Relaxed structures from a DFT study of atomic H adsorbed on bare NiAl(110)

They can include metastable forms and reference structures, such as a clean host or a free molecule. Learned potentials proposed many of the starting structures, and made any amorphous part.

A slab (Al32HNi32), relaxed in rev-vdW-DF2 with the first 32 atoms held:
65
Lattice="11.5225 0 0 -5.7612 8.1476 0 0 0 23.1863" pbc="T T F"
Al 1.441 0 5.04
Al 4.321 0 5.04
Al 7.202 0 5.04
Al 10.082 0 5.04
Ni 0 2.037 5.04
Ni 2.88 2.037 5.04
Ni 5.761 2.037 5.04
Ni 8.641 2.037 5.04
Al -1.441 4.074 5.04
Al 1.441 4.074 5.04
Al 4.321 4.074 5.04
Al 7.202 4.074 5.04
Ni -2.88 6.111 5.04
Ni 0 6.111 5.04
Ni 2.88 6.111 5.04
Ni 5.761 6.111 5.04
Ni 0 0 7.078
Ni 2.88 0 7.078
Ni 5.761 0 7.078
Ni 8.641 0 7.078
Al -1.441 2.037 7.078
Al 1.441 2.037 7.078
Al 4.321 2.037 7.078
Al 7.202 2.037 7.078
Ni -2.88 4.074 7.078
Ni 0 4.074 7.078
Ni 2.88 4.074 7.078
Ni 5.761 4.074 7.078
Al -4.321 6.111 7.078
Al -1.441 6.111 7.078
Al 1.441 6.111 7.078
Al 4.321 6.111 7.078
Al 4.321 0 9.124
Ni -0.007 2.024 9.096
Ni 2.873 2.034 9.089
Ni 5.769 2.035 9.088
Ni 8.65 2.024 9.098
Al -1.441 4.083 9.114
Al 1.438 4.072 9.111
Al 4.321 4.057 9.112
Al 7.204 4.072 9.109
Ni -2.885 6.113 9.084
Ni 0.006 6.114 9.085
Ni 2.892 6.114 9.095
Ni 5.75 6.113 9.095
Al -4.331 8.144 9.133
Al 1.451 8.145 9.135
Al 4.322 8.145 9.081
Ni -2.892 4.09 11.039
Ni 0.013 4.09 11.038
Ni 2.866 4.057 11.038
Ni 5.776 4.057 11.037
Ni -2.892 8.145 11.047
Ni 0.008 8.145 11.048
Ni 8.718 0.005 11.079
Ni 11.448 0.007 11.081
Al 1.432 2.028 11.245
Al 4.321 2.028 11.242
Al 7.21 2.03 11.244
Al -1.439 2.112 11.213
Al 4.321 6.028 11.209
Al -1.441 6.116 11.242
Al 1.445 6.114 11.236
Al 7.197 6.114 11.237
H 4.32 7.835 12.035

A slab (Al32HNi32), relaxed in vdW-DF2 with the first 32 atoms held:
65
Lattice="11.7522 0 0 -5.8761 8.3101 0 0 0 23.6486" pbc="T T F"
Al 1.469 0 5.141
Al 4.407 0 5.141
Al 7.346 0 5.141
Al 10.283 0 5.141
Ni 0 2.078 5.141
Ni 2.938 2.078 5.141
Ni 5.876 2.078 5.141
Ni 8.814 2.078 5.141
Al -1.469 4.155 5.141
Al 1.469 4.155 5.141
Al 4.407 4.155 5.141
Al 7.346 4.155 5.141
Ni -2.938 6.233 5.141
Ni 0 6.233 5.141
Ni 2.938 6.233 5.141
Ni 5.876 6.233 5.141
Ni 0 0 7.219
Ni 2.938 0 7.219
Ni 5.876 0 7.219
Ni 8.814 0 7.219
Al -1.469 2.078 7.219
Al 1.469 2.078 7.219
Al 4.407 2.078 7.219
Al 7.346 2.078 7.219
Ni -2.938 4.155 7.219
Ni 0 4.155 7.219
Ni 2.938 4.155 7.219
Ni 5.876 4.155 7.219
Al -4.407 6.233 7.219
Al -1.469 6.233 7.219
Al 1.469 6.233 7.219
Al 4.407 6.233 7.219
Al 4.407 0 9.32
Ni -0.009 2.061 9.266
Ni 2.926 2.072 9.26
Ni 5.888 2.073 9.259
Ni 8.824 2.061 9.268
Al 4.407 4.129 9.301
Al -1.469 4.167 9.304
Al 1.465 4.152 9.301
Al 7.35 4.152 9.299
Ni -2.944 6.236 9.251
Ni 0.007 6.237 9.252
Ni 2.954 6.232 9.269
Ni 5.86 6.231 9.269
Al -4.422 8.304 9.33
Al 1.485 8.305 9.332
Al 4.408 8.305 9.274
Ni 8.889 0.011 11.328
Ni 11.679 0.013 11.33
Ni 2.92 4.129 11.274
Ni 5.895 4.129 11.272
Ni -2.949 4.176 11.275
Ni 0.012 4.176 11.274
Ni -2.956 8.304 11.287
Ni 0.015 8.304 11.288
Al -1.467 2.167 11.435
Al 4.407 6.121 11.43
Al 1.456 2.067 11.482
Al 4.407 2.062 11.473
Al 7.358 2.069 11.481
Al -1.469 6.241 11.473
Al 1.473 6.232 11.466
Al 7.341 6.231 11.467
H 4.406 7.83 12.255

A slab (Al32HNi32), relaxed in RPBE with the first 32 atoms held:
65
Lattice="11.6665 0 0 -5.8332 8.2494 0 0 0 23.4761" pbc="T T F"
Al 1.459 0 5.104
Al 4.375 0 5.104
Al 7.292 0 5.104
Al 10.208 0 5.104
Ni 0 2.063 5.104
Ni 2.916 2.063 5.104
Ni 5.833 2.063 5.104
Ni 8.749 2.063 5.104
Al -1.459 4.125 5.104
Al 1.459 4.125 5.104
Al 4.375 4.125 5.104
Al 7.292 4.125 5.104
Ni -2.916 6.188 5.104
Ni 0 6.188 5.104
Ni 2.916 6.188 5.104
Ni 5.833 6.188 5.104
Ni 0 0 7.166
Ni 2.916 0 7.166
Ni 5.833 0 7.166
Ni 8.749 0 7.166
Al -1.459 2.063 7.166
Al 1.459 2.063 7.166
Al 4.375 2.063 7.166
Al 7.292 2.063 7.166
Ni -2.916 4.125 7.166
Ni 0 4.125 7.166
Ni 2.916 4.125 7.166
Ni 5.833 4.125 7.166
Al -4.375 6.188 7.166
Al -1.459 6.188 7.166
Al 1.459 6.188 7.166
Al 4.375 6.188 7.166
Al 4.375 -0.001 9.244
Ni -0.007 2.049 9.207
Ni 8.758 2.049 9.209
Ni 2.908 2.058 9.201
Ni 5.841 2.059 9.2
Al -1.459 4.133 9.234
Al 1.456 4.122 9.231
Al 4.375 4.106 9.232
Al 7.295 4.122 9.229
Ni -2.921 6.188 9.196
Ni 0.006 6.189 9.197
Ni 2.928 6.188 9.206
Ni 5.821 6.187 9.206
Al 4.376 8.246 9.197
Al -4.385 8.245 9.253
Al 1.469 8.246 9.255
Ni 8.834 0.003 11.232
Ni 11.584 0.005 11.234
Ni 0.013 4.139 11.192
Ni 2.904 4.106 11.191
Ni 5.847 4.106 11.19
Ni 8.739 4.139 11.193
Ni -2.928 8.245 11.2
Ni 0.008 8.246 11.201
Al -1.456 2.134 11.338
Al 4.375 6.106 11.334
Al 1.449 2.051 11.365
Al 4.375 2.052 11.364
Al 7.3 2.054 11.364
Al -1.459 6.191 11.363
Al 1.464 6.19 11.357
Al 7.286 6.189 11.358
H 4.374 7.916 12.185
